Relaxed surfaces of Y2ZrKBa2Li3O9 (C2221)

Miller indices refer to the conventional cell with roughly a = 10.3 Å, b = 11.8 Å, c = 8.6 Å. A slab's termination, or an adsorbate's site, needn't be the most stable one. Unless it was free, the lattice is the bulk crystal's, which may come from another functional.

A (110) slab (8 Ba, 4 K, 12 Li, 36 O, 8 Y and 4 Zr atoms), relaxed in r2SCAN with the first 26 atoms held:
72
Lattice="7.7518 0 0 0 8.5941 0 0 0 30.6073" pbc="T T F"
Li 4.587 2.149 12.514
Li 4.09 6.446 12.955
Ba 0.875 6.412 13.41
O 3.277 4.858 13.514
O 5.915 6.523 13.661
O 3.438 8.033 13.695
Zr 5.472 0 14.012
Y 5.464 4.297 14.004
O 7.519 0.477 14.31
O 5.07 2.072 14.41
O 7.618 3.773 14.353
K 2.288 2.149 14.553
Li 6.947 2.137 15.011
Li 6.287 6.457 15.596
Ba 3.255 6.48 16.093
O 5.523 8.117 16.081
O 5.554 4.821 16.184
O 0.467 6.446 16.169
Y 0.008 0 16.591
Y 7.744 4.297 16.574
O 2.198 0.524 16.982
O 7.285 2.149 16.997
Ba 4.497 2.182 17.072
O 2.229 3.82 17.085
Li 1.465 2.16 17.569
Li 0.805 6.434 18.155
Li 7.192 6.403 7.954
O 6.533 4.74 8.506
O 1.342 6.439 8.54
Ba 4.124 6.623 8.462
O 6.471 8.028 8.503
Ba 5.44 2.367 9.092
Y 0.841 4.315 9.059
Y 0.756 8.564 9.066
O 3.079 0.427 9.266
O 0.449 2.156 9.392
O 3.139 3.864 9.387
Li 2.42 2.13 9.745
Li 1.75 6.449 10.487
K 6.364 6.438 10.933
O 3.614 6.376 11.049
O 1.136 4.789 11.177
O 1.038 8.067 11.172
Y 3.243 0.03 11.455
Zr 3.233 4.274 11.45
O 2.769 2.233 11.79
O 5.238 3.733 11.751
O 5.398 0.559 11.974
Ba 0.019 2.097 12.067
K 5.505 6.429 18.627
O 2.682 6.366 18.774
O 0.133 8.056 18.8
O 0.238 4.778 18.88
Zr 2.269 4.324 19.155
Y 2.232 8.568 19.16
O 4.543 0.572 19.538
O 1.868 2.226 19.487
O 4.354 3.756 19.488
Ba 6.957 2.199 19.767
Li 3.663 2.152 20.165
Li 3.077 6.465 20.856
O 2.344 4.782 21.198
Zr 4.665 0.019 21.442
Ba 7.72 6.24 21.369
O 4.963 6.522 21.353
O 2.585 8.175 21.355
Y 4.562 4.288 21.585
O 6.566 0.461 21.944
O 6.63 3.81 21.94
O 4.218 2.047 22.04
K 1.546 1.931 22.325
Li 6.052 2.133 22.629

A (110) slab (8 Ba, 4 K, 12 Li, 36 O, 8 Y and 4 Zr atoms), relaxed in r2SCAN:
72
Lattice="7.7518 0 0 0 8.5941 0 0 0 30.7515" pbc="T T F"
Li 4.055 6.531 7.997
Ba 0.806 6.317 8.463
O 5.896 6.535 8.595
O 3.308 5.011 8.682
O 3.541 8.134 8.664
K 2.333 1.988 8.93
Y 5.338 4.304 9.051
O 7.536 0.334 9.23
O 7.596 3.959 9.246
Zr 5.428 8.575 9.176
O 5.173 2.054 9.262
Li 7.119 2.154 9.339
Li 6.307 6.425 10.59
O 5.524 4.79 11.13
O 0.45 6.433 11.099
Ba 3.213 6.407 11.066
O 5.509 8.1 11.093
Y 0.082 0.057 11.508
Y 0.016 4.229 11.487
O 2.226 0.532 11.927
O 7.313 2.143 12.012
Ba 4.478 2.218 11.997
O 2.232 3.837 12.044
Li 1.5 2.166 12.518
Li 0.766 6.426 13.09
K 5.462 6.482 13.566
O 2.661 6.363 13.723
O 0.137 8.077 13.729
O 0.218 4.762 13.791
Zr 2.26 4.301 14.117
Y 2.283 8.586 14.116
O 4.306 3.739 14.408
O 1.842 2.222 14.456
O 4.479 0.554 14.581
Ba 6.882 2.106 14.685
Li 3.669 2.145 15.138
Li 3.157 6.442 15.613
Ba 7.696 6.403 16.066
O 2.347 4.851 16.171
O 4.984 6.519 16.295
O 2.52 8.036 16.344
Zr 4.566 0.004 16.635
Y 4.543 4.289 16.635
O 6.608 0.465 16.961
O 4.165 2.066 17.029
O 6.689 3.78 17.022
K 1.364 2.185 17.185
Li 6.06 2.129 17.662
Li 5.326 6.464 18.234
O 7.265 6.44 18.739
O 4.595 8.134 18.708
O 4.6 4.829 18.825
Ba 2.348 6.516 18.755
Y 6.744 4.354 19.244
Y 6.81 8.526 19.264
O 1.302 0.493 19.621
Ba 3.613 2.11 19.685
O 6.376 2.136 19.653
O 1.318 3.803 19.659
Li 0.519 2.128 20.161
Li 7.459 6.451 21.413
O 7.042 4.631 21.521
O 1.654 6.351 21.49
O 6.982 8.256 21.506
Zr 1.398 4.278 21.576
Y 1.488 0.007 21.701
K 4.493 6.285 21.822
O 3.518 0.714 22.069
O 3.285 3.837 22.087
O 0.93 2.238 22.156
Ba 6.02 2.02 22.288
Li 2.771 2.234 22.754

A (011) slab (12 Ba, 6 K, 18 Li, 54 O, 12 Y and 6 Zr atoms), relaxed in r2SCAN:
108
Lattice="10.2874 0 0 0 14.4357 0 0 0 26.7013" pbc="T T F"
Li 3.437 1.238 7.778
Li 6.853 1.232 7.827
Li 10.273 1.07 7.854
O 1.781 0.441 8.469
O 5.152 0.386 8.529
O 8.502 0.479 8.593
O 10.147 2.864 8.752
O 6.966 2.976 8.835
O 3.437 3.101 8.804
O 8.415 10.618 9.517
O 1.747 10.695 9.518
O 5.288 10.66 9.564
Y 1.691 2.188 9.759
Y 5.134 2.167 9.821
Zr 8.579 2.16 9.782
Ba 3.314 13.308 9.785
Ba 6.927 13.256 9.794
O 5.305 7.879 9.936
Y 0.019 9.316 9.866
Y 3.443 9.338 9.887
K 10.285 13.27 9.874
O 1.768 7.857 10.024
Zr 6.86 9.346 10.013
Ba 3.34 5.591 10.098
Ba 6.948 5.655 10.139
O 8.412 7.914 10.092
K 10.28 5.719 10.197
O 6.982 1.284 11.126
O 3.364 1.294 11.157
O 10.19 1.375 11.179
O 8.545 3.843 11.259
O 5.145 3.953 11.266
Li 1.719 10.995 11.336
Li 8.608 10.985 11.325
O 1.741 3.962 11.359
Li 5.111 10.942 11.377
Li 0.003 3.126 11.78
Li 3.429 3.034 11.862
Li 6.855 3.017 11.859
O 0.003 10.1 11.91
O 6.864 10.056 11.905
O 3.417 10.183 11.971
O 8.533 12.685 12.131
O 5.027 12.622 12.153
O 1.851 12.689 12.204
O 3.291 6.032 12.932
O 6.898 6.091 12.915
O 0.127 6.06 13.022
Ba 8.526 0.938 13.238
Ba 1.787 0.937 13.28
K 5.143 0.859 13.264
Zr 1.7 4.66 13.351
Y 5.154 4.66 13.351
Y 8.597 4.66 13.351
Ba 1.787 8.382 13.422
K 5.143 8.46 13.438
Zr 3.439 11.878 13.351
Y 6.838 11.878 13.351
Y 10.284 11.878 13.351
Ba 8.526 8.381 13.463
O 0.127 3.259 13.68
O 6.898 3.229 13.786
O 3.291 3.288 13.77
O 1.851 11.066 14.497
O 5.027 11.133 14.548
O 8.533 11.07 14.57
O 3.417 13.573 14.731
Li 3.429 6.286 14.839
Li 6.855 6.302 14.843
O 0.003 13.655 14.791
O 6.864 13.699 14.796
Li 0.003 6.194 14.922
O 1.741 5.357 15.343
Li 5.111 12.813 15.325
O 5.145 5.367 15.435
O 8.545 5.476 15.442
Li 1.719 12.761 15.365
Li 8.608 12.77 15.376
O 10.19 7.944 15.523
O 3.364 8.026 15.545
O 6.982 8.036 15.575
K 10.28 3.6 16.504
O 8.412 1.405 16.61
Ba 3.34 3.728 16.604
Ba 6.948 3.665 16.562
O 1.768 1.463 16.677
Zr 6.86 14.409 16.688
Y 0.019 0.003 16.835
O 5.305 1.441 16.766
K 10.285 10.485 16.828
Y 3.443 14.417 16.814
Y 1.691 7.131 16.942
Y 5.134 7.152 16.88
Zr 8.579 7.159 16.919
Ba 3.314 10.447 16.917
Ba 6.927 10.499 16.907
O 5.288 13.096 17.138
O 1.747 13.06 17.183
O 8.415 13.137 17.184
O 3.437 6.218 17.897
O 6.966 6.343 17.867
O 10.147 6.456 17.95
O 8.502 8.84 18.108
O 1.781 8.878 18.233
O 5.152 8.933 18.172
Li 10.273 8.249 18.847
Li 3.437 8.081 18.923
Li 6.853 8.087 18.874

A (010) slab (8 Ba, 4 K, 12 Li, 36 O, 8 Y and 4 Zr atoms), relaxed in r2SCAN:
72
Lattice="8.5941 0 0 0 10.2874 0 0 0 27.1189" pbc="T T F"
K 6.446 0 8.233
Ba 6.457 3.36 8.312
Ba 6.434 6.927 8.312
O 0.251 3.416 9.222
O 4.046 6.871 9.222
O 4.033 0.12 9.32
O 4.07 3.322 9.283
O 0.227 6.966 9.283
O 0.264 10.168 9.32
Li 2.158 3.183 9.385
Li 2.139 7.105 9.385
Li 2.149 0 9.595
O 6.405 1.759 10.135
O 6.446 5.144 10.095
O 6.486 8.528 10.135
Y 0.039 1.685 10.678
Zr 4.266 1.693 10.66
Y 0.096 5.142 10.712
Y 4.201 5.145 10.712
Zr 0.031 8.595 10.66
Y 4.258 8.602 10.678
O 2.234 1.727 10.982
O 2.063 8.56 10.982
Li 6.446 0 11.088
Li 6.443 3.46 11.261
Li 6.448 6.827 11.261
O 2.149 5.144 11.393
O 4.84 0.134 12.013
O 4.75 3.284 12.032
O 8.141 7.004 12.032
O 8.052 10.154 12.013
O 8.111 3.385 12.084
O 4.78 6.902 12.084
K 2.149 0 13.255
Ba 2.104 3.346 13.352
Ba 2.193 6.941 13.352
Ba 6.401 1.798 13.767
Ba 6.49 8.49 13.767
K 6.446 5.144 13.864
O 3.814 1.758 15.035
O 0.483 8.529 15.035
O 0.453 1.86 15.087
O 0.543 5.01 15.106
O 3.755 5.278 15.106
O 3.844 8.427 15.087
O 6.446 0 15.726
Li 2.146 1.683 15.858
Li 2.151 8.604 15.858
Li 2.149 5.144 16.031
O 6.531 3.417 16.137
O 6.36 6.871 16.137
Y 4.393 0.002 16.407
Y 4.336 3.459 16.441
Y 8.555 6.829 16.441
Y 8.498 10.286 16.407
Zr 8.563 3.451 16.459
Zr 4.328 6.836 16.459
O 2.149 0 17.024
O 2.108 3.384 16.984
O 2.189 6.903 16.984
Li 6.446 5.144 17.524
Li 6.455 1.961 17.734
Li 6.436 8.326 17.734
O 8.367 1.822 17.835
O 8.33 5.024 17.798
O 4.561 5.263 17.798
O 4.524 8.465 17.835
O 4.548 1.728 17.897
O 8.343 8.56 17.897
Ba 2.16 1.783 18.807
Ba 2.137 8.504 18.807
K 2.149 5.144 18.886

A (110) slab (12 Ba, 6 K, 18 Li, 54 O, 12 Y and 6 Zr atoms), relaxed in r2SCAN with the first 46 atoms held:
108
Lattice="7.7518 0 0 0 8.5941 0 0 0 38.3037" pbc="T T F"
O 7.519 0.477 14.31
O 5.07 2.072 14.41
O 7.618 3.773 14.353
K 2.288 2.149 14.553
Li 6.947 2.137 15.011
Li 6.287 6.457 15.596
Ba 3.255 6.48 16.093
O 5.523 8.117 16.081
O 5.554 4.821 16.184
O 0.467 6.446 16.169
Y 0.008 0 16.591
Y 7.744 4.297 16.574
O 2.198 0.524 16.982
O 7.285 2.149 16.997
Ba 4.497 2.182 17.072
O 2.229 3.82 17.085
Li 1.465 2.16 17.569
Li 0.805 6.434 18.155
K 5.463 6.446 18.613
O 2.682 6.369 18.756
O 0.134 8.07 18.813
O 0.232 4.774 18.856
Y 2.288 0 19.162
Zr 2.28 4.297 19.154
O 1.837 2.225 19.505
O 4.314 3.736 19.47
O 4.474 0.561 19.652
Ba 6.877 2.115 19.756
Li 3.662 2.149 20.21
Li 3.164 6.446 20.652
Ba 7.701 6.412 21.106
O 2.352 4.858 21.21
O 4.989 6.523 21.357
O 2.513 8.033 21.392
Zr 4.546 0 21.709
Y 4.539 4.297 21.7
O 6.594 0.477 22.006
O 6.693 3.773 22.049
O 4.145 2.072 22.107
K 1.363 2.149 22.25
Li 6.022 2.137 22.707
Li 5.362 6.457 23.293
Ba 2.329 6.48 23.79
O 4.597 8.117 23.777
O 4.628 4.821 23.88
O 7.293 6.446 23.865
Li 7.2 6.403 7.947
Ba 4.128 6.634 8.449
O 6.545 4.738 8.493
O 1.348 6.442 8.536
O 6.477 8.028 8.493
Y 0.854 4.317 9.05
Ba 5.452 2.379 9.072
Y 0.759 8.565 9.064
O 3.083 0.425 9.255
O 0.456 2.157 9.386
O 3.149 3.863 9.369
Li 2.43 2.13 9.731
Li 1.758 6.449 10.485
K 6.371 6.424 10.931
O 3.624 6.378 11.035
O 1.148 4.788 11.169
O 1.046 8.069 11.171
Y 3.252 0.032 11.442
Zr 3.246 4.274 11.437
O 5.258 3.735 11.736
O 2.787 2.232 11.774
O 5.409 0.547 11.975
Ba 0.032 2.102 12.061
Li 4.623 2.148 12.478
Li 4.087 6.45 12.942
Ba 0.88 6.429 13.418
O 3.291 4.851 13.485
O 5.912 6.517 13.667
O 3.432 8.03 13.687
Y 5.468 4.297 14.005
Zr 5.467 8.592 14.013
Y 6.826 4.299 24.256
Y 6.83 8.593 24.29
O 1.273 0.518 24.665
O 6.37 2.156 24.683
Ba 3.586 2.156 24.764
O 1.305 3.833 24.775
Li 0.565 2.162 25.245
Li 7.591 6.428 25.895
K 4.569 6.407 26.325
O 1.745 6.365 26.474
O 6.95 8.065 26.497
O 7.058 4.766 26.585
Zr 1.342 4.322 26.846
Y 1.303 8.566 26.852
O 3.616 0.569 27.226
O 0.947 2.223 27.17
O 3.428 3.756 27.184
Ba 6.037 2.204 27.457
Li 2.738 2.149 27.854
Li 2.145 6.462 28.548
O 1.414 4.776 28.893
O 4.035 6.517 29.048
O 1.659 8.173 29.046
Zr 3.741 0.016 29.13
Ba 6.79 6.221 29.082
Y 3.63 4.283 29.282
O 5.638 0.457 29.64
O 5.698 3.806 29.641
O 3.289 2.04 29.732
K 0.618 1.918 30.018
Li 5.12 2.128 30.324

A (110) slab (12 Ba, 6 K, 18 Li, 54 O, 12 Y and 6 Zr atoms), relaxed in r2SCAN with the first 46 atoms held:
108
Lattice="7.7518 0 0 0 8.5941 0 0 0 38.4478" pbc="T T F"
O 1.837 2.225 14.449
O 4.314 3.736 14.415
O 4.474 0.561 14.596
Ba 6.877 2.115 14.7
Li 3.662 2.149 15.155
Li 3.164 6.446 15.596
Ba 7.701 6.412 16.051
O 2.352 4.858 16.155
O 4.989 6.523 16.302
O 2.513 8.033 16.336
Y 4.539 4.297 16.645
Zr 4.546 0 16.653
O 6.594 0.477 16.951
O 6.693 3.773 16.994
O 4.145 2.072 17.051
K 1.363 2.149 17.194
Li 6.022 2.137 17.652
Li 5.362 6.457 18.237
Ba 2.329 6.48 18.734
O 4.597 8.117 18.722
O 4.628 4.821 18.825
O 7.293 6.446 18.81
Y 6.834 0 19.232
Y 6.819 4.297 19.215
O 1.272 0.524 19.623
O 6.359 2.149 19.638
Ba 3.572 2.182 19.713
O 1.303 3.82 19.726
Li 0.539 2.16 20.21
Li 7.631 6.434 20.796
K 4.538 6.446 21.254
O 1.756 6.369 21.397
O 7.059 4.774 21.497
O 6.96 8.07 21.454
Y 1.362 0 21.803
Zr 1.354 4.297 21.795
O 0.911 2.225 22.146
O 3.388 3.736 22.111
O 3.549 0.561 22.293
Ba 5.951 2.115 22.397
Li 2.736 2.149 22.852
Li 2.239 6.446 23.293
Ba 6.775 6.412 23.747
O 1.426 4.858 23.851
O 4.064 6.523 23.998
O 1.587 8.033 24.033
Li 4.062 6.534 7.991
Ba 0.807 6.312 8.456
O 5.899 6.536 8.593
O 3.309 5.018 8.676
O 3.548 8.138 8.655
K 2.333 1.965 8.937
Y 5.335 4.305 9.05
O 7.539 0.34 9.23
O 7.595 3.963 9.245
Zr 5.432 8.577 9.173
O 5.173 2.057 9.26
Li 7.118 2.16 9.341
Li 6.31 6.426 10.587
O 5.525 4.793 11.13
O 0.451 6.435 11.096
Ba 3.214 6.412 11.058
O 5.511 8.101 11.091
Y 0.08 0.06 11.509
Y 0.017 4.231 11.485
O 2.226 0.535 11.92
O 7.311 2.146 12.013
Ba 4.485 2.223 12
O 2.234 3.839 12.039
Li 1.5 2.169 12.516
Li 0.779 6.428 13.082
K 5.466 6.476 13.562
O 2.671 6.367 13.713
O 0.143 8.07 13.73
O 0.226 4.773 13.789
Zr 2.266 4.3 14.111
Y 2.289 8.591 14.108
Zr 3.635 0.003 24.337
Y 3.612 4.294 24.34
O 5.675 0.476 24.659
O 3.229 2.07 24.735
O 5.758 3.773 24.718
K 0.435 2.179 24.886
Li 5.122 2.131 25.366
Li 4.401 6.467 25.932
O 6.342 6.443 26.435
Ba 1.416 6.52 26.448
O 3.666 8.136 26.409
O 3.675 4.832 26.528
Y 5.821 4.357 26.939
Y 5.883 8.528 26.963
O 0.375 0.496 27.318
Ba 2.687 2.115 27.39
O 5.45 2.138 27.352
O 0.389 3.804 27.357
Li 7.342 2.129 27.86
Li 6.535 6.457 29.107
O 6.114 4.637 29.218
O 0.728 6.354 29.188
O 6.058 8.26 29.203
Zr 0.468 4.28 29.275
Y 0.566 0.008 29.398
K 3.568 6.262 29.51
O 2.592 0.721 29.771
O 2.353 3.841 29.793
O 0.001 2.239 29.855
Ba 5.094 2.015 29.992
Li 1.839 2.237 30.457
